Relaxed structures: P-6m2 WC(10-10) on Pm-3m Ni3Ge(100)

8 cells of WC(10-10) on 5 of Ni3Ge(100), with [1-21-3] along [012]; the film is strained by −1.7% and −4.1% in the plane and +1.7% along its normal. The learned potential PET-MAD placed the film on the substrate, for up to three pairs of terminations. DFT then relaxed up to 6 Å on each side of the interface, with the rest of the substrate held and the rest of the film rigid, and the same atoms of each slab alone.

The interface (40 C, 20 Ge, 60 Ni and 40 W atoms), relaxed in r2SCAN+rVV10:
160
Lattice="3.5231 7.0462 0 -7.0462 3.5231 0 0 0 38.4" pbc="T T F"
Ge 0 0.001 6.781
Ni -1.762 1.761 6.772
Ge -3.523 3.524 6.781
Ge 0 3.524 6.781
Ni -5.285 5.284 6.772
Ni -1.762 5.284 6.772
Ni 1.761 5.284 6.772
Ge -3.523 7.047 6.781
Ge 0 7.047 6.781
Ni -1.762 8.807 6.772
Ni -3.524 1.762 8.489
Ni -0.001 1.763 8.489
Ni -5.285 3.525 8.49
Ni -1.762 3.525 8.49
Ni 1.761 3.525 8.49
Ni -3.524 5.286 8.489
Ni -0.001 5.286 8.489
Ni -1.762 7.048 8.49
Ni 1.761 7.048 8.49
Ni -3.524 8.809 8.489
Ni -1.764 1.762 10.247
Ni -5.287 5.285 10.247
Ni -1.764 5.285 10.247
Ni 1.76 5.285 10.247
Ni -1.764 8.808 10.247
Ge 0 0 10.268
Ge -3.523 3.523 10.268
Ge 0 3.523 10.268
Ge -3.523 7.046 10.268
Ge 0 7.046 10.268
Ni -3.523 1.762 12.004
Ni 0 1.762 12.004
Ni -5.285 3.523 12.004
Ni -1.762 3.523 12.004
Ni 1.762 3.523 12.004
Ni -3.523 5.285 12.004
Ni 0 5.285 12.004
Ni -1.762 7.046 12.004
Ni 1.762 7.046 12.004
Ni -3.523 8.808 12.004
Ge 0 0 13.765
Ni -1.762 1.762 13.765
Ge -3.523 3.523 13.765
Ge 0 3.523 13.765
Ni -5.285 5.285 13.765
Ni -1.762 5.285 13.765
Ni 1.762 5.285 13.765
Ge -3.523 7.046 13.765
Ge 0 7.046 13.765
Ni -1.762 8.808 13.765
Ni -3.523 1.761 15.526
Ni -0.004 1.765 15.526
Ni -5.281 3.523 15.533
Ni -1.761 3.521 15.52
Ni 1.762 3.523 15.523
Ni -3.525 5.283 15.521
Ni 0.002 5.285 15.521
Ni -1.761 7.046 15.52
Ni 1.758 7.045 15.533
Ni -3.518 8.803 15.526
Ni -1.761 5.283 17.238
Ni -1.767 1.773 17.276
Ge -7.045 3.522 17.278
Ge -3.523 3.52 17.304
Ge 0 3.527 17.305
Ni -5.293 5.295 17.267
Ni 1.773 5.271 17.267
Ge -3.521 7.04 17.305
Ge 0.001 7.046 17.304
Ni -1.756 8.794 17.276
Ni -5.283 7.045 19.012
Ni 0 8.805 19.012
Ni -0.074 1.725 19.089
Ni -5.316 3.592 19.074
Ni -1.633 3.597 19.105
Ni -3.486 5.163 19.066
Ni -0.036 5.402 19.067
Ni -1.89 6.967 19.104
Ni 1.795 6.974 19.073
Ni -3.444 8.845 19.095
C -1.761 5.278 20.311
C -3.523 10.559 20.573
C -0.886 2.634 20.668
C -4.409 4.4 20.661
C 0.888 6.154 20.661
C -2.637 7.92 20.669
C -5.284 7.037 20.836
C 0.001 8.799 20.839
W 0.875 1.755 21.484
W -2.649 3.511 21.479
W -0.004 4.392 21.474
W -3.518 6.16 21.475
W -0.872 7.042 21.479
W 1.768 7.913 21.487
W -4.397 8.797 21.485
W -1.766 9.685 21.486
C -3.082 4.837 23.143
C -0.439 5.715 23.143
C -2.201 2.199 23.179
C 0.44 3.07 23.176
C -5.725 3.951 23.164
C 2.204 6.601 23.165
C -3.961 7.483 23.177
C -1.321 8.353 23.179
W -0.437 1.313 24.041
W -3.965 3.075 24.039
W -1.321 3.956 24.032
W 1.319 4.836 24.038
W -4.84 5.716 24.038
W -2.2 6.596 24.032
W 0.444 7.478 24.039
W -3.084 9.239 24.041
C -0.879 2.633 25.727
C -4.402 4.395 25.727
C -1.76 5.276 25.727
C 0.883 6.157 25.727
C -5.283 7.037 25.727
C -2.64 7.918 25.727
C 0.002 8.799 25.727
C -3.521 10.56 25.727
W -2.643 3.515 26.596
W -0.001 4.396 26.596
W -6.166 5.277 26.596
W -3.524 6.158 26.596
W -0.882 7.039 26.596
W 1.761 7.919 26.596
W -4.405 8.8 26.596
W -1.762 9.681 26.596
C -2.204 2.193 28.287
C 0.438 3.073 28.287
C -5.728 3.954 28.287
C -3.085 4.835 28.287
C -0.443 5.716 28.287
C 2.199 6.597 28.287
C -3.966 7.477 28.287
C -1.324 8.358 28.287
W -0.443 1.313 29.164
W -3.966 3.075 29.164
W -1.324 3.956 29.164
W 1.319 4.836 29.164
W -4.847 5.717 29.164
W -2.204 6.598 29.164
W 0.438 7.479 29.164
W -3.085 9.24 29.164
C -0.887 2.631 30.862
C 1.755 3.512 30.862
C -4.41 4.393 30.862
C -1.768 5.273 30.862
C 0.875 6.154 30.862
C 3.517 7.035 30.862
C -2.648 7.916 30.862
C -0.006 8.796 30.862
W 0.876 1.752 31.653
W -2.647 3.514 31.653
W -0.005 4.394 31.653
W 2.637 5.275 31.653
W -3.528 6.156 31.653
W -0.886 7.037 31.653
W 1.756 7.917 31.653
W -1.767 9.679 31.653

The strained slab of P-6m2 WC(10-10) alone (40 C and 40 W atoms), relaxed in r2SCAN+rVV10:
80
Lattice="3.5231 7.0462 0 -7.0462 3.5231 0 0 0 24" pbc="T T F"
C -0.879 2.629 6.56
C -4.402 4.391 6.56
C -1.759 5.272 6.56
C 0.883 6.152 6.56
C -5.282 7.033 6.56
C -2.64 7.914 6.56
C 0.002 8.795 6.56
C -3.521 10.556 6.56
W -2.64 3.51 7.227
W 0.002 4.391 7.227
W -6.163 5.272 7.227
W -3.521 6.152 7.227
W -0.879 7.033 7.227
W 1.764 7.914 7.227
W -4.402 8.795 7.227
W -1.759 9.676 7.227
C -2.2 2.189 8.939
C 0.442 3.07 8.939
C -5.723 3.95 8.939
C -3.081 4.831 8.939
C -0.438 5.712 8.939
C 2.204 6.593 8.939
C -3.962 7.473 8.939
C -1.319 8.354 8.939
W -0.438 1.308 9.804
W -3.961 3.07 9.804
W -1.319 3.951 9.804
W 1.323 4.831 9.804
W -4.842 5.712 9.804
W -2.2 6.593 9.804
W 0.442 7.474 9.804
W -3.081 9.235 9.804
C -0.878 2.629 11.498
C -4.401 4.391 11.498
C -1.758 5.271 11.498
C 0.884 6.152 11.498
C -5.282 7.033 11.498
C -2.639 7.914 11.498
C 0.003 8.794 11.498
C -3.52 10.556 11.498
W -2.642 3.511 12.368
W 0 4.392 12.368
W -6.165 5.272 12.368
W -3.523 6.153 12.368
W -0.88 7.034 12.368
W 1.762 7.915 12.368
W -4.403 8.796 12.368
W -1.761 9.676 12.368
C -2.203 2.188 14.059
C 0.439 3.069 14.059
C -5.726 3.95 14.059
C -3.084 4.83 14.059
C -0.442 5.711 14.059
C 2.201 6.592 14.059
C -3.965 7.473 14.059
C -1.322 8.354 14.059
W -0.442 1.309 14.935
W -3.965 3.07 14.935
W -1.322 3.951 14.935
W 1.32 4.832 14.935
W -4.846 5.713 14.935
W -2.203 6.593 14.935
W 0.439 7.474 14.935
W -3.084 9.236 14.935
C -0.886 2.627 16.633
C -4.409 4.388 16.633
C -1.766 5.269 16.633
C 0.876 6.15 16.633
C -5.29 7.03 16.633
C -2.647 7.911 16.633
C -0.005 8.792 16.633
C -3.528 10.553 16.633
W -2.646 3.509 17.425
W -0.004 4.39 17.425
W -6.169 5.271 17.425
W -3.527 6.151 17.425
W -0.885 7.032 17.425
W 1.758 7.913 17.425
W -4.408 8.794 17.425
W -1.765 9.674 17.425
